Computed properties of YSc2In3Te4S2 (C2)

YSc2In3Te4S2 was built from ScInSe2 (R-3m; itself a constructed crystal) by replacing 33.3% of the Sc by Y in an ordered pattern, then replacing Se by Te, then replacing 33.3% of the Te by S in an ordered pattern.

How was it computed?
The geometry is from r2SCAN (our DFT code, 500 eV cutoff) under symmetry constraints. Values from the hybrid HSE06 (our DFT code) follow a separate relaxation.

Computing times, on virtual CPUs of a shared AMD EPYC server
Method | k-points | One run
r2SCAN (our DFT code) | 4×4×4 | 86 s on 1 CPU
r2SCAN+SOC (our DFT code) | 4×4×4 | 1.7 min on 4 CPUs
HLE17 (VASP) | 4×4×4 | not given
MN12-SX (VASP) | 3×3×2 | not given
HSE06 (our DFT code) | 3×3×3 | 79 s on 2 CPUs
One run is the wall time to compute the 12-atom cell from scratch, at fixed geometry with those k-points, plus any analysis of its bands, orbitals and charges, which differs between methods. Semilocal runs correct the energies, forces and stresses of HSE06 (our DFT code) for a coarse k-mesh, and a single run's time leaves them out.

A machine-learned potential finds that this structure, once disturbed, distorts and gains at least 8 meV per atom. Spin-orbit coupling is left out of the properties listed below, though the crystal holds Te. The formation energy's elemental references include the S8 molecule. The HSE06 k-mesh is coarse, which can put its gap about 0.1 eV off.

Where are the atoms?
data_YSc2In3Te4S2
_symmetry_space_group_name_H-M 'C2'
_symmetry_Int_Tables_number 5
_cell_length_a 7.135
_cell_length_b 12.402
_cell_length_c 8.402
_cell_angle_alpha 90
_cell_angle_beta 108.56
_cell_angle_gamma 90
loop_
_atom_site_label
_atom_site_fract_x
_atom_site_fract_y
_atom_site_fract_z
Y1 0 0.0157 0
Sc1 0 0.3168 0
Sc2 0 0.6684 0
S1 0.2425 0.1743 0.16
Te1 0.2331 0.493 0.22
Te2 0.2525 0.835 0.2257
In1 0 0.5263 0.5
In2 0 0.8068 0.5
In3 0 0.1615 0.5

What does the calculation predict?
Property | r2SCAN | HSE06
Band gap (eV) | 0.80 | 0.95
Formation energy (eV/atom) | −1.215 | −1.196
Volume per atom (Å³) | 29.37 | 29.46
Harmonic-mean electron mass (m_e) | 1.071 | 0.811

In r2SCAN the gap is indirect; the valence edge is mainly Te p and In s. The hybrid MN12-SX in the program VASP disagrees on the band gap, giving 1.35 eV. Local-orbital PBEsol in the program CP2K disagrees on the band gap, giving 0.43 eV.

What is known of its stability?
At 0 K, r2SCAN finds it unstable, with imaginary vibration at the zone centre (down to 37i cm⁻¹).